Relaxed structures: amorphous Si50P30K20 oxide

A learned potential made each cell by melting and quenching, and DFT then relaxed it at 0 K.

A cell of the glass, with its volume free (K7O67P11Si18), relaxed in r2SCAN+rVV10:
103
Lattice="11.2951 0 0 0 11.2951 0 0 0 11.2951" pbc="T T T"
O 7.48 1.902 0.096
P 7.181 0.488 0.252
O 10.521 5.52 0.277
O 5.963 4.661 0.443
O 7.674 8.651 0.422
O 5.011 8.574 0.67
P 11.077 11.032 0.697
O 2.888 4.131 0.763
O 3.108 6.738 0.785
O 9.844 9.825 1.035
O 1.038 10.358 1.108
O 8.382 4.815 1.313
O 10.62 0.946 1.442
Si 6.423 8.258 1.357
P 9.76 5.615 1.546
Si 6.859 5.171 1.674
Si 2.825 5.433 1.716
O 7.25 0.027 1.781
O 6.579 6.755 1.799
O 9.475 6.939 2.174
O 1.441 5.691 2.499
O 10.376 4.633 2.642
O 6.593 9.123 2.73
O 4.854 10.944 2.67
K 2.569 0.976 2.848
O 3.948 5.209 2.844
P 6.263 10.658 2.852
K 0.126 8.616 3.078
O 6.461 4.687 3.171
Si 0.394 5.006 3.569
K 9.952 1.794 3.929
Si 5.097 5.139 3.945
O 5.026 1.921 4.189
O 0.886 3.622 4.151
O 7.014 10.973 4.165
O 5.193 6.691 4.523
K 8.104 7.185 4.544
O 11.228 6.137 4.622
O 0.351 10.641 4.551
O 2.9 2.743 5.052
O 4.883 4.22 5.232
P 4.395 2.683 5.287
O 3.808 8.641 5.309
O 0.846 1.544 5.491
O 2.574 11.021 5.618
P 0.97 0.045 5.697
Si 6.628 11.208 5.738
Si 1.379 3.198 5.769
P 4.774 7.501 5.799
O 10.17 8.201 5.819
O 2.081 4.958 5.959
Si 11.121 6.992 6.028
O 6.772 1.45 6.091
O 5.159 10.689 6.091
Si 3.694 10.04 6.224
O 11.038 3.671 6.313
O 9.485 1.186 6.401
O 1.437 7.283 6.46
O 5.954 8.026 6.49
O 3.869 6.566 6.656
O 7.818 10.548 6.682
O 4.663 2.303 6.757
O 7.481 5.708 6.863
P 2.346 6.075 6.944
O 0.576 10.899 7.098
O 1.953 2.88 7.335
O 10.58 6.057 7.301
P 8.746 0.409 7.401
Si 6.175 1.933 7.562
Si 10.499 4.458 7.58
O 6.613 3.495 7.746
O 3.382 9.616 7.743
K 8.348 8.164 7.756
P 7.515 4.699 7.928
O 8.958 4.166 8.172
O 7.726 1.178 8.293
O 9.679 10.867 8.335
O 2.251 5.855 8.393
Si 1.15 2.788 8.687
O 5.337 1.322 8.842
O 0.315 1.426 8.822
Si 0.019 11.124 8.762
O 0.057 4.002 8.887
Si 2.743 9.802 9.226
O 1.146 9.95 9.205
O 6.992 5.23 9.334
O 4.422 4.181 9.787
K 0.426 7.086 9.886
O 3.462 11.075 9.914
O 2.102 2.863 9.975
O 9.477 8.71 10.05
O 3.092 8.476 10.104
Si 4.666 0.799 10.183
Si 5.612 5.167 10.23
O 5.064 6.686 10.243
O 10.816 11.196 10.486
Si 3.402 3.337 10.744
O 8.189 10.831 10.795
K 9.883 2.837 10.888
Si 4.03 7.617 11.077
O 5.809 11.267 11.058
O 4.183 1.978 11.184
P 8.891 9.438 11.173

A cell of the glass, with its volume free (K7O67P11Si18), relaxed in r2SCAN+rVV10:
103
Lattice="11.5755 0 0 0 11.5755 0 0 0 11.5755" pbc="T T T"
O 8.348 6.703 0.041
O 7.791 3.814 0.092
K 5.624 2.423 0.204
K 7.371 10.079 0.269
P 0.658 5.784 0.449
O 5.153 7.592 0.394
O 4.537 10.161 0.378
O 2.476 0.203 0.819
O 0.31 1.707 0.816
Si 10.462 2.431 0.978
O 10.759 5.762 1.037
Si 4.868 5.954 1.071
O 9.381 1.359 1.505
Si 7.82 6.449 1.538
Si 3.667 10.906 1.514
O 4.348 4.362 1.621
O 1.432 6.437 1.595
Si 1.573 1.245 1.69
O 6.38 5.831 1.708
O 2.426 2.536 2.116
O 10.516 3.584 2.144
O 3.902 6.712 2.21
O 7.946 7.94 2.244
O 4.602 0.417 2.285
P 10.306 5.095 2.418
O 8.805 5.44 2.391
O 7.59 0.017 2.485
O 3.087 9.782 2.531
Si 3.444 3.659 2.726
P 8.523 1.124 2.815
Si 2.49 6.339 2.85
O 1.067 0.399 2.971
O 2.513 4.82 3.427
O 8.082 2.365 3.473
O 4.46 2.735 3.648
O 11.006 5.551 3.614
Si 7.95 8.662 3.664
O 9.717 0.463 3.797
Si 4.538 1.125 3.763
O 2.053 7.582 3.799
Si 2.75 9.038 3.934
O 9.278 9.586 3.898
O 6.664 9.586 3.973
Si 1.695 0.106 4.427
O 3.243 0.539 4.509
O 5.839 0.647 4.583
O 4.149 8.814 4.715
O 1.733 10.064 4.729
O 8.04 7.477 4.799
P 9.485 10.864 4.789
Si 6.541 10.855 5.016
O 0.828 1.005 5.434
K 6.411 3.609 5.529
O 8.09 11.173 5.478
O 10.514 10.694 5.806
O 4.08 4.666 5.901
O 2.165 3.003 5.96
Si 4.936 8.814 6.113
K 10.93 5.062 6.282
P 7.573 7.224 6.26
O 6.072 7.621 6.288
O 5.733 10.214 6.269
P 1.205 1.938 6.678
P 2.863 4.326 6.664
O 7.871 5.866 6.7
O 1.804 5.333 6.913
O 11.523 2.607 7.136
O 8.383 8.36 7.061
O 3.811 8.565 7.222
O 5.176 2.133 7.334
K 1.075 10.182 7.42
O 1.93 1.071 7.643
K 9.413 1.075 7.745
O 3.232 3.66 8.096
P 4.546 2.779 8.502
O 4.35 6.347 8.634
Si 3.697 7.803 8.635
P 8.634 8.641 8.631
O 9.958 9.481 8.617
O 5.521 3.988 8.967
O 2.106 7.758 8.99
O 9.088 7.261 9.179
O 7.477 9.266 9.261
O 8.216 2.396 9.559
Si 5.297 5.452 9.603
O 6.751 6.166 9.598
O 10.999 11.549 9.55
O 4.139 2.037 9.727
O 4.418 8.768 9.72
O 9.075 4.793 9.782
K 1.409 2.349 9.872
P 10.655 10.19 10.008
Si 8.262 6.165 10.098
O 0.439 9.364 10.057
Si 1.416 8.131 10.402
P 8.66 3.421 10.519
O 0.504 6.888 10.939
O 10.106 2.999 11.093
O 4.68 5.367 11.084
O 9.81 9.861 11.162
Si 4.203 8.684 11.325
O 1.126 4.49 11.547
O 2.567 8.457 11.487

A cell of the glass, with its volume free (K8O65P10Si18), relaxed in r2SCAN+rVV10:
101
Lattice="11.7535 0 0 0 11.7535 0 0 0 11.7535" pbc="T T T"
O 7.01 6.674 0.034
O 6.839 2.146 0.11
O 6.361 9.239 0.254
O 3.559 11.036 0.334
O 3.276 7.844 0.606
O 8.532 4.176 0.707
Si 6.729 7.871 1.057
O 9.513 10.119 1.108
O 9.304 1.295 1.176
Si 5.814 1.815 1.367
O 10.958 4.097 1.416
O 1.16 10.085 1.399
O 0.591 0.872 1.548
O 5.089 3.191 1.897
P 9.585 4.365 1.896
O 5.18 0.398 2.026
O 5.473 7.468 2.008
Si 3.992 8.124 2.027
O 7.991 8.124 1.999
Si 3.9 11.174 1.977
P 1.077 11.364 2.139
P 8.697 1.707 2.44
Si 8.799 9.465 2.4
O 4.211 9.667 2.434
O 7.147 1.731 2.496
O 9.252 5.583 2.669
O 2.579 11.706 2.729
O 9.16 3.139 2.895
O 7.711 10.492 3.082
O 3.084 7.415 3.172
P 4.551 3.589 3.339
K 0.489 2.73 3.414
O 3.076 3.427 3.442
O 0.276 11.139 3.513
O 9.836 9.046 3.556
O 9.075 0.853 3.717
O 5.145 4.871 3.815
O 5.207 2.405 4.206
K 7.248 6.331 4.241
O 1.671 9.067 4.343
Si 8.052 11.463 4.347
P 2.389 7.707 4.523
K 10.797 6.013 4.847
Si 0.69 10.298 4.828
O 6.795 0.459 5.03
O 1.551 6.584 4.955
Si 6.37 2.012 5.226
Si 9.693 9.182 5.201
O 7.68 2.941 5.376
O 3.568 7.998 5.509
O 8.818 10.579 5.46
O 10.322 3.59 5.622
O 11.212 9.652 5.635
O 1.451 11.325 5.792
O 9.173 7.9 5.926
K 3.105 4.451 5.951
Si 9.018 3.177 6.336
O 5.518 2.215 6.634
Si 3.58 8.578 7.055
O 3.322 10.15 7.095
Si 2.015 11.121 7.313
O 9.031 1.867 7.479
O 5.095 8.219 7.506
O 2.671 0.899 7.598
O 8.425 4.149 7.637
O 2.412 7.888 7.921
P 5.583 1.584 8.042
O 5.609 0.134 8.09
K 10.24 11.205 8.073
O 2.621 5.412 8.207
O 0.988 10.744 8.41
O 0.336 6.64 8.527
Si 8.269 2.82 8.586
P 1.808 6.571 8.635
K 9.514 7.031 8.556
O 4.313 2.287 8.754
O 6.724 2.31 8.789
P 2.912 1.566 8.96
Si 5.658 8.135 9.007
O 6.365 6.688 9.259
O 6.692 9.329 9.363
O 1.878 2.389 9.551
O 3.325 0.315 9.906
O 4.403 8.293 10.036
O 8.789 2.885 10.12
O 2.17 6.909 10.194
O 6.772 4.405 10.556
O 9.53 8.896 10.649
K 0.844 9.415 10.644
Si 6.165 5.868 10.668
Si 6.719 10.177 10.739
O 5.58 11.348 10.703
O 10.583 11.208 10.829
Si 3.586 7.182 10.917
O 4.578 5.901 11.04
O 8.11 10.952 10.951
P 4.271 0.252 11.134
K 11.369 2.042 11.292
Si 7.748 3.343 11.325
P 9.538 10.256 11.272
O 4.502 1.601 11.732

A cell of the glass, with its volume free (K7O67P11Si18), relaxed in r2SCAN+rVV10:
103
Lattice="11.5753 0 0 0 11.5753 0 0 0 11.5753" pbc="T T T"
O 8.214 5.663 0.014
O 5.387 0.594 0.184
P 1.735 2.444 0.376
K 11.314 5.644 0.438
K 3.504 6.958 0.406
Si 8.191 9.539 0.456
O 3.02 10.939 0.481
O 7.449 1.904 0.664
O 3.176 2.363 0.673
Si 10.432 11.347 0.735
K 5.427 3.654 0.889
O 0.346 10.709 0.932
O 8.776 7.91 1.006
P 8.138 6.562 1.286
O 9.386 10.275 1.277
O 6.544 6.892 1.373
O 6.805 9.371 1.421
O 10.296 1.166 1.539
O 10.457 3.666 1.848
O 0.971 2.141 1.854
P 11.028 2.366 2.187
P 6.134 8.209 2.225
O 4.689 8.363 2.302
O 3.949 5.307 2.403
O 8.613 5.846 2.469
O 1.48 5.046 3.071
K 6.435 0.104 3.273
O 5.653 3.033 3.338
P 2.923 4.941 3.408
O 6.952 7.977 3.519
O 10.961 2.089 3.756
O 8.711 0.91 3.919
O 3.216 3.466 4.023
K 10.594 5.251 4.093
O 4.116 1.156 4.215
P 4.549 2.57 4.208
P 9.488 1.956 4.576
K 6.845 5.067 4.684
O 3.185 5.813 4.748
O 8.973 3.332 4.82
P 7.03 8.434 5.14
K 1.625 1.068 5.205
O 7.16 9.895 5.161
O 8.475 7.702 5.441
O 1.279 10.07 5.412
O 1.354 7.549 5.575
O 5.028 2.958 5.723
O 5.987 7.65 5.823
Si 2.175 6.191 5.938
O 10.09 1.431 5.976
O 10.814 8.747 6.004
O 1.013 5.05 6.142
P 0.786 8.897 6.118
Si 9.548 7.927 6.652
O 3.753 1.151 7.134
Si 5.082 2.045 7.061
O 10.777 3.683 7.053
O 10.15 6.536 7.224
O 6.36 1.051 7.272
O 2.962 6.383 7.316
Si 9.965 2.305 7.358
P 0.659 4.159 7.412
O 1.641 3.103 7.614
O 5.542 5.604 7.605
O 1.139 8.852 7.669
O 8.421 2.496 7.869
O 8.887 8.734 7.86
O 4.137 10.232 7.97
O 1.757 11.385 7.994
Si 3.335 0.049 8.215
O 5.164 3.04 8.334
Si 4.243 6.384 8.268
Si 7.525 1.213 8.383
O 10.695 1.487 8.547
O 0.401 5.172 8.553
O 6.538 9.294 8.642
Si 0.911 10.164 8.645
O 10.922 10.456 8.562
O 8.564 11.559 8.563
Si 5.505 4.504 8.839
Si 10.614 6.132 8.781
O 4.379 7.813 8.968
Si 4.985 9.309 8.982
Si 7.89 8.539 9.099
Si 10.076 0.109 9.152
O 9.414 5.078 9.289
O 7.523 6.965 9.345
O 4.219 5.288 9.545
O 3.703 0.515 9.728
O 6.828 4.491 9.761
O 10.878 7.244 9.823
O 6.821 1.338 9.861
Si 8.04 5.566 9.958
O 1.424 10.094 10.183
O 8.45 9.095 10.48
O 4.805 9.855 10.509
O 10.173 0.112 10.748
Si 4.234 11.287 11.042
O 1.27 1.12 11.139
O 1.106 3.621 11.332
P 6.906 0.859 11.375
O 7.527 11.06 11.394
Si 1.518 11.114 11.478

A cell of the glass, with its volume free (K7O67P11Si18), relaxed in r2SCAN+rVV10:
103
Lattice="11.5945 0 0 0 11.5945 0 0 0 11.5945" pbc="T T T"
O 3.994 6.897 0.082
P 1.999 11.45 0.147
Si 4.088 5.318 0.257
O 10.371 2.422 0.409
Si 4.987 8.222 0.53
O 0.628 5.646 0.624
K 9.021 9.755 0.729
O 1.186 3.044 0.82
P 2.066 8.752 0.786
Si 0.185 1.773 0.857
O 3.537 9.04 0.959
O 5.867 9.601 1.049
O 1.333 10.093 0.991
O 2.681 0.653 1.177
Si 5.733 4.162 1.528
O 5.858 7.262 1.599
O 4.178 4.75 1.811
O 1.585 7.733 1.822
O 6.021 2.701 1.881
Si 0.591 6.418 2.027
O 6.869 5.172 2.228
O 8.257 7.205 2.239
O 11.547 1.089 2.316
O 10.763 7.136 2.277
K 7.888 1.269 2.384
P 6.077 10.281 2.426
O 5.45 0.012 2.535
P 6.799 6.671 2.65
O 7.51 10.154 2.843
K 3.922 1.954 3.109
O 0.813 5.31 3.155
Si 9.5 6.889 3.268
O 5.168 9.24 3.413
O 9.375 5.319 3.651
Si 0.38 1.269 3.852
O 1.03 2.734 3.965
O 3.075 6.706 4.039
O 6.608 6.927 4.074
O 1.505 0.167 4.291
Si 0.898 4.295 4.408
O 9.699 7.832 4.555
O 3.413 10.402 4.641
O 9.002 2.88 4.743
O 10.712 0.94 4.8
P 4.808 9.647 4.854
Si 9.536 4.412 4.983
P 3.39 5.719 5.077
O 4.648 4.968 5.22
O 5.858 10.769 5.18
O 8.156 0.431 5.347
O 11.135 4.369 5.283
O 2.201 4.635 5.254
Si 9.364 1.497 5.513
P 2.432 11.317 5.464
O 4.702 8.674 5.933
O 8.171 9.427 5.923
Si 7.303 10.77 5.93
Si 9.481 8.476 6.036
O 3.101 0.776 6.216
O 8.722 5.031 6.199
O 10.749 9.431 6.436
O 1.589 10.345 6.36
O 3.086 6.523 6.52
K 6.178 6.53 6.644
O 9.647 1.709 7.087
O 9.408 7.327 7.145
Si 0.282 10.127 7.343
O 6.76 11.06 7.447
Si 9.104 5.767 7.628
O 10.555 5.066 8.02
P 3.001 6.027 7.978
O 11.383 11.541 7.955
O 1.667 5.201 8.058
O 6.579 8.422 8.344
Si 10.051 0.782 8.356
K 4.152 10.027 8.447
O 4.19 5.366 8.508
O 0.796 9.217 8.582
O 8.91 11.207 8.606
O 7.969 5.599 8.666
O 2.669 7.385 8.746
P 7.363 11.454 8.835
Si 0.257 5.272 8.9
K 6.239 3.667 9.126
O 6.996 1.226 9.173
Si 1.302 7.954 9.432
O 0.196 6.798 9.485
O 10.144 1.717 9.65
P 6.82 8.708 9.767
O 6.873 10.391 9.85
O 0.4 4.205 10.108
O 7.987 8.228 10.544
O 5.472 8.455 10.544
O 2.604 10.91 10.51
O 8.345 3.106 10.815
P 9.236 1.944 10.981
O 1.646 8.274 10.982
O 2.807 4.66 11.095
K 8.342 5.676 11.185
O 0.606 0.573 11.417
O 8.772 0.611 11.463
Si 1.272 4.354 11.471
O 5.586 4.695 11.504

A cell of the glass, with its volume free (K7O67P11Si18), relaxed in r2SCAN+rVV10:
103
Lattice="11.3745 0 0 0 11.3745 0 0 0 11.3745" pbc="T T T"
O 4.587 2.785 0.086
O 6.797 9.706 0.189
Si 3.007 10.016 0.238
O 10.102 10.936 0.225
Si 1.348 1.267 0.299
O 2.411 8.511 0.283
O 6.933 2.689 0.736
O 1.894 11.084 0.686
Si 5.778 10.747 0.949
O 2.263 2.492 0.992
O 4.377 9.979 1.095
Si 8.491 2.875 1.217
O 9.407 8.557 1.172
P 3.746 2.459 1.419
Si 10.275 0.407 1.625
O 0.28 1.216 1.637
O 9.025 1.452 1.741
K 5.876 6.235 1.857
O 4.186 1.159 1.965
O 3.914 3.685 2.294
O 8.31 4.076 2.273
O 9.137 6.463 2.291
O 0.068 7.522 2.259
P 10.001 7.769 2.392
O 6.472 11.035 2.397
O 10.245 10.669 2.771
O 10.787 4.514 3.048
O 6.682 8.59 2.993
Si 9.265 5.061 3.143
K 2.441 7.175 3.253
P 6.731 9.956 3.51
O 9.524 8.517 3.636
K 2.162 0.681 3.697
Si 3.563 4.062 3.963
O 1.881 4.367 3.968
O 4.317 5.436 4.023
O 1.976 9.525 4.194
Si 9.641 10.178 4.213
Si 0.351 4.105 4.306
O 7.976 10.455 4.259
O 8.99 2.679 4.54
O 0.153 2.455 4.59
O 8.81 5.458 4.631
O 5.554 10.274 4.566
O 10.123 0.408 4.878
O 3.791 2.798 4.882
P 10.111 1.902 5.066
O 4.947 7.866 5.248
O 11.146 4.838 5.631
P 5 9.255 5.668
Si 2.125 9.477 5.731
O 10.12 9.586 5.66
K 6.083 5.362 5.832
Si 9.637 5.422 6.095
O 3.715 9.918 6.174
O 9.943 7.016 6.433
O 1.908 8.013 6.457
O 1.209 10.584 6.543
O 10.32 2.122 6.657
Si 9.851 8.535 6.827
O 6.034 9.542 6.864
K 5.638 1.793 7.012
K 2.284 2.857 6.992
O 8.823 4.715 7.209
O 8.151 0.934 7.367
O 8.354 8.934 7.424
O 6.58 7.137 7.64
P 6.903 8.552 7.737
P 9.494 1.336 7.758
Si 2.047 7.193 7.823
O 4.558 4.138 7.916
O 3.435 6.343 7.873
Si 0.29 10.46 7.86
O 3.373 0.604 8.047
O 10.938 9.008 7.962
O 10.461 0.158 8.07
O 0.855 6.104 8.106
P 3.919 5.129 8.83
O 9.562 2.255 8.997
O 2.003 8.179 9.118
O 1.296 10.833 9.088
K 7.26 5.031 9.232
O 6.602 9.17 9.171
P 2.704 0.162 9.275
O 2.482 4.486 9.298
Si 1.047 5.249 9.486
O 6.328 2.464 9.654
O 11.227 4.208 9.664
O 4.636 5.641 10.015
O 3.497 10.436 10.081
Si 10.462 2.899 10.2
O 8.79 9.163 10.195
O 2.432 1.301 10.256
P 7.33 8.714 10.52
Si 1.35 7.907 10.584
O 0.137 1.808 10.666
O 1.103 6.309 10.729
O 11.344 8.728 10.723
O 7.159 7.303 10.856
P 5.964 2.151 11.027
O 5.854 0.622 11.292
O 9.383 3.359 11.323
Si 10.003 9.365 11.286
